Relaxed structures from a DFT study of an ordered monolayer of the phosphonic acid C6H7O3P (R-PO(OH)2 → RPO3H* + ½ H2, R = phenyl) on bare Cu(111)

They can include metastable forms, forms that only their symmetry keeps from distorting, and reference structures, such as a clean host or a free molecule. Many lattices were held, and may come from another functional. Learned potentials proposed many of the starting structures, and made any amorphous part.

A slab (12 C, 28 Cu, 12 H, 6 O and 2 P atoms), relaxed in rev-vdW-DF2 with the first 14 atoms held:
60
Lattice="-6.2938 6.5407 0 -3.7763 -2.1802 0 0 0 36" pbc="T T F"
Cu -3.776 -0.727 1
Cu -1.259 -0.727 1
Cu -5.035 1.453 1
Cu -2.518 1.453 1
Cu -8.811 3.634 1
Cu -6.294 3.634 1
Cu -3.776 3.634 1
Cu -2.518 -1.453 3.055
Cu -6.294 0.727 3.055
Cu -3.776 0.727 3.055
Cu -1.259 0.727 3.055
Cu -7.553 2.907 3.055
Cu -5.035 2.907 3.055
Cu -6.294 5.087 3.055
Cu -3.772 -2.165 5.137
Cu -5.026 4.346 5.141
Cu -7.544 4.356 5.108
Cu -5.039 -0.02 5.207
Cu -2.538 0.011 5.17
Cu -6.29 2.175 5.159
Cu -3.764 2.175 5.18
Cu -8.803 3.65 7.149
Cu -7.543 5.812 7.137
Cu -5.038 1.438 7.212
Cu -3.783 3.631 7.224
Cu -6.297 3.673 7.195
Cu -3.763 -0.765 7.322
Cu -2.518 1.44 7.321
O -6.678 3.919 9.131
O -3.916 3.799 9.215
O -2.639 1.394 9.297
O -3.462 -1.014 9.356
H -4.568 2.605 9.76
P -6.73 2.598 9.897
H -0.541 0.191 9.979
O -5.309 1.907 9.961
P -2.704 0.107 10.106
O -1.256 -0.423 10.421
H -5.555 5.287 11.085
C -7.249 2.823 11.597
C -3.326 0.405 11.774
H -2.627 2.449 11.784
C -8.592 3.078 11.888
H -4.101 -1.575 12.094
C -3.049 1.638 12.378
H -5.282 2.487 12.419
C -3.832 -0.633 12.56
C -6.323 2.719 12.64
C -5.216 5.416 13.213
H -6.273 5.552 13.438
C -3.274 1.812 13.744
C -4.019 -0.465 13.931
C -6.727 2.905 13.961
H -3.056 2.776 14.2
C -8.064 3.17 14.252
H -4.414 -1.291 14.527
C -3.741 0.759 14.529
H -5.985 2.84 14.762
H -8.39 3.302 15.287
H -3.894 0.9 15.603

A slab (12 C, 28 Cu, 12 H, 6 O and 2 P atoms), relaxed in rev-vdW-DF2 with the first 14 atoms held:
60
Lattice="-6.2938 6.5407 0 -3.7763 -2.1802 0 0 0 36" pbc="T T F"
Cu -3.776 -0.727 1
Cu -1.259 -0.727 1
Cu -5.035 1.453 1
Cu -2.518 1.453 1
Cu -8.811 3.634 1
Cu -6.294 3.634 1
Cu -3.776 3.634 1
Cu -2.518 -1.453 3.055
Cu -6.294 0.727 3.055
Cu -3.776 0.727 3.055
Cu -1.259 0.727 3.055
Cu -7.553 2.907 3.055
Cu -5.035 2.907 3.055
Cu -6.294 5.087 3.055
Cu -6.28 2.167 5.129
Cu -7.557 4.369 5.128
Cu -5.036 4.365 5.113
Cu -3.77 -2.173 5.157
Cu -5.043 -0.006 5.214
Cu -2.516 0.005 5.187
Cu -3.775 2.147 5.176
Cu -3.782 3.631 7.136
Cu -1.236 -0.712 7.192
Cu -8.788 3.59 7.184
Cu -6.287 3.622 7.151
Cu -3.778 -0.723 7.259
Cu -5.062 1.481 7.321
Cu -2.533 1.465 7.322
O -8.47 3.418 9.124
O -7.242 5.63 9.118
O -2.511 1.48 9.388
O -5.391 1.664 9.396
O -3.378 -0.887 9.727
H -3.096 0.103 9.712
P -8.316 4.782 9.782
H -4.587 2.73 9.994
P -6.207 0.615 10.169
O -3.878 3.355 10.42
H -5.83 4.277 11.134
C -7.936 4.559 11.519
C -5.606 0.366 11.851
H -2.474 0.482 11.928
C -6.616 4.293 11.891
H -4.877 2.375 12.12
H -3.659 -1.658 12.21
C -2.08 1.326 12.491
C -8.927 4.659 12.501
C -5.119 1.436 12.607
C -6.301 4.121 13.238
H -5.26 3.976 13.526
C -8.606 4.47 13.844
C -1.855 1.19 13.86
C -4.922 1.304 13.982
C -7.291 4.192 14.216
H -2.056 0.233 14.338
C -5.179 0.092 14.614
H -4.538 2.151 14.555
H -9.394 4.533 14.597
H -7.031 4.053 15.27
H -5.019 -0.015 15.691

A slab (12 C, 28 Cu, 12 H, 6 O and 2 P atoms), relaxed in rev-vdW-DF2 with the first 14 atoms held:
60
Lattice="5.035 4.3604 0 -6.2938 2.1802 0 0 0 36" pbc="T T F"
Cu -2.518 1.453 1
Cu 0 1.453 1
Cu -3.776 3.634 1
Cu -1.259 3.634 1
Cu 1.259 3.634 1
Cu 3.776 3.634 1
Cu 0 5.814 1
Cu -1.259 0.727 3.055
Cu -5.035 2.907 3.055
Cu -2.518 2.907 3.055
Cu 0 2.907 3.055
Cu 2.517 2.907 3.055
Cu -1.259 5.087 3.055
Cu 1.259 5.087 3.055
Cu -3.762 2.163 5.15
Cu -1.28 2.155 5.145
Cu 1.273 2.168 5.132
Cu -0.005 4.31 5.14
Cu -1.267 6.501 5.121
Cu -2.523 4.342 5.193
Cu 2.535 4.343 5.177
Cu 0.003 1.406 7.124
Cu -0.003 5.78 7.134
Cu -3.843 3.604 7.241
Cu 1.259 3.603 7.203
Cu -2.507 1.444 7.287
Cu -1.234 3.556 7.251
Cu 3.847 3.602 7.299
O 2 4.616 8.875
O -1.718 2.961 9.169
O -4.052 3.89 9.282
O -2.055 5.452 9.451
P -2.617 4.014 9.835
H -0.986 5.593 9.799
H 1.184 2.495 10.023
P 1.274 4.636 10.237
O 0.197 5.711 10.271
O 0.626 3.224 10.491
H -1.03 1.462 10.669
C -1.453 1.146 11.621
C -2.682 3.985 11.648
H -4.531 2.875 11.709
C 2.343 4.867 11.659
H -0.891 5.165 11.947
C -3.751 3.354 12.299
C -1.696 4.614 12.425
C -0.792 1.435 12.814
H 0.151 1.978 12.773
H 0.853 3.935 12.926
C 1.808 4.46 12.894
C -3.802 3.313 13.692
C -1.748 4.555 13.814
C -1.34 1.065 14.039
C 2.482 4.737 14.077
H -4.637 2.803 14.18
H -0.965 5.046 14.399
C -2.795 3.896 14.456
H -0.819 1.314 14.969
H 2.056 4.417 15.032
H -2.831 3.846 15.547

A slab (12 C, 32 Cu, 12 H, 6 O and 2 P atoms), relaxed in rev-vdW-DF2 with the first 16 atoms held:
64
Lattice="0 8.7209 0 -5.035 0 0 0 0 36" pbc="T T F"
Cu -2.518 1.453 1
Cu 0 1.453 1
Cu -3.776 3.634 1
Cu -1.259 3.634 1
Cu -2.518 5.814 1
Cu 0 5.814 1
Cu -3.776 7.994 1
Cu -1.259 7.994 1
Cu -3.776 0.727 3.055
Cu -1.259 0.727 3.055
Cu -2.518 2.907 3.055
Cu 0 2.907 3.055
Cu -3.776 5.087 3.055
Cu -1.259 5.087 3.055
Cu -2.518 7.267 3.055
Cu 0 7.267 3.055
Cu -2.52 4.342 5.133
Cu -3.785 6.528 5.148
Cu -1.238 6.517 5.134
Cu -2.528 8.69 5.144
Cu -5.025 0 5.162
Cu -3.78 2.158 5.155
Cu -1.256 2.162 5.161
Cu -0.014 4.34 5.153
Cu -2.483 5.819 7.145
Cu -2.515 1.392 7.185
Cu -3.784 3.608 7.177
Cu -1.312 3.616 7.237
Cu -5.023 5.744 7.246
Cu -1.251 7.967 7.159
Cu -5.031 1.456 7.28
Cu -3.794 7.973 7.257
O -4.595 5.259 9.248
O -4.098 7.797 9.243
O -4.996 1.788 9.405
O -1.804 3.612 9.353
O -2.379 1.153 9.496
O -2.219 6.16 9.538
H -1.94 5.184 9.62
H -3.356 1.357 9.656
P -3.787 6.422 9.815
P -1.306 2.284 9.916
C -3.926 6.5 11.607
C -1.34 2.311 11.711
H -0.552 5.125 11.739
H -3.014 3.689 11.795
H -2.273 7.893 11.781
H -4.741 0.904 11.933
C -4.898 5.764 12.296
C -3.038 7.324 12.319
C -0.454 1.513 12.45
C -2.313 3.078 12.372
C -4.981 5.847 13.688
C -3.124 7.403 13.709
C -0.534 1.498 13.843
C -2.39 3.055 13.764
H -0.709 5.271 14.217
H -3.152 3.654 14.27
H -2.423 8.039 14.255
H -4.871 0.88 14.413
C -4.094 6.663 14.394
C -1.499 2.268 14.499
H -4.158 6.724 15.484
H -1.558 2.252 15.591

A slab (12 C, 32 Cu, 12 H, 6 O and 2 P atoms), relaxed in rev-vdW-DF2 with the first 16 atoms held:
64
Lattice="-5.035 4.3604 0 -5.035 -4.3604 0 0 0 36" pbc="T T F"
Cu -5.035 -2.907 1
Cu -8.811 -0.727 1
Cu -6.294 -0.727 1
Cu -3.776 -0.727 1
Cu -1.259 -0.727 1
Cu -7.552 1.453 1
Cu -5.035 1.453 1
Cu -2.518 1.453 1
Cu -7.553 -1.454 3.055
Cu -5.035 -1.454 3.055
Cu -2.518 -1.454 3.055
Cu -8.811 0.727 3.055
Cu -6.294 0.727 3.055
Cu -3.776 0.727 3.055
Cu -1.259 0.727 3.055
Cu -5.035 2.907 3.055
Cu -3.782 -2.212 5.117
Cu -7.547 -0.044 5.148
Cu -2.509 -0.034 5.121
Cu -3.783 2.154 5.117
Cu -6.27 -2.195 5.156
Cu -5.048 -0.009 5.164
Cu -6.283 2.166 5.155
Cu -5.045 4.34 5.176
Cu -3.775 -0.763 7.144
Cu -7.549 1.409 7.148
Cu -2.507 1.418 7.126
Cu -8.802 -0.78 7.193
Cu -4.996 -2.959 7.261
Cu -6.305 -0.76 7.29
Cu -1.306 -0.748 7.27
Cu -5.012 1.42 7.251
O -4.629 1.977 9.145
O -4.575 -2.8 9.211
O -6.153 -0.809 9.306
O -1.575 -0.789 9.303
H -6.535 0.399 9.989
H -1.739 0.473 10.014
P -5.792 2.467 10.026
P -5.596 -2.045 10.069
O -6.78 1.319 10.415
O -1.761 1.397 10.488
H -8.366 -0.549 10.676
H -3.895 0.226 10.698
C -4.925 -1.445 11.619
C -8.893 -0.722 11.614
C -4.131 -0.29 11.631
C -5.131 3.054 11.587
H -5.85 -2.994 12.811
C -5.238 -2.09 12.823
C -8.303 -0.393 12.833
H -7.304 0.048 12.846
C -3.674 0.227 12.841
H -3.074 1.139 12.837
H -6.816 2.369 12.761
C -5.827 2.83 12.784
C -4.775 -1.569 14.031
C -8.986 -0.638 14.027
C -4.003 -0.406 14.042
C -5.236 3.171 14.001
H -5.776 2.987 14.933
H -5.027 -2.074 14.968
H -8.517 -0.389 14.982
H -3.654 0.014 14.99

A slab (12 C, 32 Cu, 12 H, 6 O and 2 P atoms), relaxed in rev-vdW-DF2 with the first 16 atoms held:
64
Lattice="0 8.7209 0 -5.035 0 0 0 0 36" pbc="T T F"
Cu -2.518 1.453 1
Cu 0 1.453 1
Cu -3.776 3.634 1
Cu -1.259 3.634 1
Cu -2.518 5.814 1
Cu 0 5.814 1
Cu -3.776 7.994 1
Cu -1.259 7.994 1
Cu -3.776 0.727 3.055
Cu -1.259 0.727 3.055
Cu -2.518 2.907 3.055
Cu 0 2.907 3.055
Cu -3.776 5.087 3.055
Cu -1.259 5.087 3.055
Cu -2.518 7.267 3.055
Cu 0 7.267 3.055
Cu -3.786 2.151 5.137
Cu -0.006 4.34 5.145
Cu -1.27 6.509 5.147
Cu -5.026 8.705 5.145
Cu -2.519 8.701 5.142
Cu -1.257 2.179 5.156
Cu -2.508 4.348 5.153
Cu -3.772 6.535 5.163
Cu -3.766 3.584 7.145
Cu -1.245 7.938 7.15
Cu -2.518 1.437 7.176
Cu -0.017 1.442 7.218
Cu -0.002 5.791 7.183
Cu -1.239 3.635 7.299
Cu -2.542 5.794 7.261
Cu -3.751 7.99 7.272
O -0.571 1.274 9.156
O -3.104 5.594 9.214
O -1.162 3.919 9.394
O -3.669 8.288 9.362
O -1.033 7.559 9.671
H -2.01 7.806 9.715
O -3.557 3.152 9.782
H -4.533 3.398 9.761
P -5.023 0.058 9.865
P -2.522 4.375 9.928
H -0.696 6.005 11.506
C -4.939 0.387 11.628
H -1.552 1.788 11.56
C -2.406 4.69 11.699
H -3.276 7.763 11.996
C -0.817 1.289 12.197
H -4.084 3.417 12.215
C -1.419 5.56 12.193
C -3.988 8.468 12.436
C -3.325 4.109 12.586
C -0.773 1.551 13.567
C -1.373 5.861 13.555
C -3.949 0.015 13.806
C -3.269 4.409 13.948
H -0.607 6.545 13.927
H -1.483 2.259 14.001
C -4.858 0.914 14.37
C -2.3 5.29 14.433
H -3.198 8.243 14.428
H -3.994 3.954 14.627
H -4.823 1.124 15.443
H -2.264 5.53 15.499

A slab (6 C, 20 Cu, 6 H, 3 O and 1 P atoms), relaxed in rev-vdW-DF2 with the first 10 atoms held:
36
Lattice="-5.035 4.3604 0 -3.7763 -2.1802 0 0 0 36" pbc="T T F"
Cu -3.776 -0.727 1
Cu -1.259 -0.727 1
Cu -7.552 1.453 1
Cu -5.035 1.453 1
Cu -2.518 1.453 1
Cu -2.518 -1.453 3.055
Cu -6.294 0.727 3.055
Cu -3.776 0.727 3.055
Cu -1.259 0.727 3.055
Cu -5.035 2.907 3.055
Cu -5.034 -0.006 5.13
Cu -2.503 -0.032 5.139
Cu -3.777 2.157 5.124
Cu -6.302 2.16 5.194
Cu -5.04 4.314 5.158
Cu -3.788 -0.756 7.165
Cu -7.546 1.423 7.223
Cu -4.999 1.397 7.23
Cu -2.482 1.421 7.168
Cu -1.307 -0.74 7.322
O -4.051 2.509 8.976
O -6.416 3.34 9.395
P -5.025 3.083 10.035
H -5.186 0.187 10.065
H -7.54 2.732 10.135
O -8.278 2.231 10.671
C -5.301 0.547 11.092
C -5.212 1.918 11.38
H -1.858 0.754 11.883
C -5.545 -0.364 12.119
C -5.345 2.367 12.702
H -5.247 3.432 12.926
C -5.685 0.085 13.433
C -5.578 1.448 13.725
H -2.112 1.549 14.233
H -5.677 1.797 14.755

A slab (6 C, 20 Cu, 6 H, 3 O and 1 P atoms), relaxed in rev-vdW-DF2 with the first 10 atoms held:
36
Lattice="-5.035 4.3604 0 -3.7763 -2.1802 0 0 0 36" pbc="T T F"
Cu -3.776 -0.727 1
Cu -1.259 -0.727 1
Cu -7.552 1.453 1
Cu -5.035 1.453 1
Cu -2.518 1.453 1
Cu -2.518 -1.453 3.055
Cu -6.294 0.727 3.055
Cu -3.776 0.727 3.055
Cu -1.259 0.727 3.055
Cu -5.035 2.907 3.055
Cu -5.042 -0.022 5.116
Cu -2.506 -0.031 5.132
Cu -3.785 2.165 5.142
Cu -6.315 2.167 5.173
Cu -5.038 4.314 5.18
Cu -3.793 -0.729 7.163
Cu -5.035 1.399 7.187
Cu -2.523 1.421 7.181
Cu -1.278 -0.727 7.293
Cu -7.562 1.398 7.274
O -7.066 1.229 9.211
O -1.354 -0.659 9.323
H -0.41 0.201 10.054
P -7.037 2.499 10.065
O -3.445 -1.404 10.501
H -5.329 0.302 10.849
C -6.094 2.198 11.558
C -5.319 1.035 11.659
H -1.632 -0.297 12.509
C -6.075 3.147 12.592
C -4.533 0.821 12.792
H -3.933 -0.089 12.858
C -5.278 2.932 13.715
C -4.508 1.77 13.816
H -5.249 3.68 14.512
H -3.877 1.611 14.694

A slab (6 C, 20 Cu, 6 H, 3 O and 1 P atoms), relaxed in rev-vdW-DF2 with the first 10 atoms held:
36
Lattice="-5.035 4.3604 0 -3.7763 -2.1802 0 0 0 36" pbc="T T F"
Cu -3.776 -0.727 1
Cu -1.259 -0.727 1
Cu -7.552 1.453 1
Cu -5.035 1.453 1
Cu -2.518 1.453 1
Cu -2.518 -1.453 3.055
Cu -6.294 0.727 3.055
Cu -3.776 0.727 3.055
Cu -1.259 0.727 3.055
Cu -5.035 2.907 3.055
Cu -5.035 -0.022 5.117
Cu -2.504 -0.035 5.139
Cu -3.779 2.162 5.13
Cu -6.313 2.162 5.188
Cu -5.036 4.31 5.17
Cu -3.794 -0.743 7.168
Cu -5.018 1.392 7.184
Cu -2.507 1.416 7.179
Cu -1.293 -0.745 7.304
Cu -7.544 1.4 7.268
O -3.849 3.002 9.19
O -1.288 -0.701 9.338
H -2.495 -1.105 10.069
P -4.952 3.604 10.068
O -3.357 -1.468 10.523
H -3.884 1.021 10.822
C -4.517 1.371 11.64
C -5.148 2.619 11.551
H -1.443 -0.328 12.523
C -5.972 3.066 12.596
H -4.211 -0.395 12.827
C -4.706 0.577 12.772
C -6.164 2.263 13.72
C -5.532 1.019 13.808
H -6.817 2.605 14.526
H -5.693 0.388 14.686
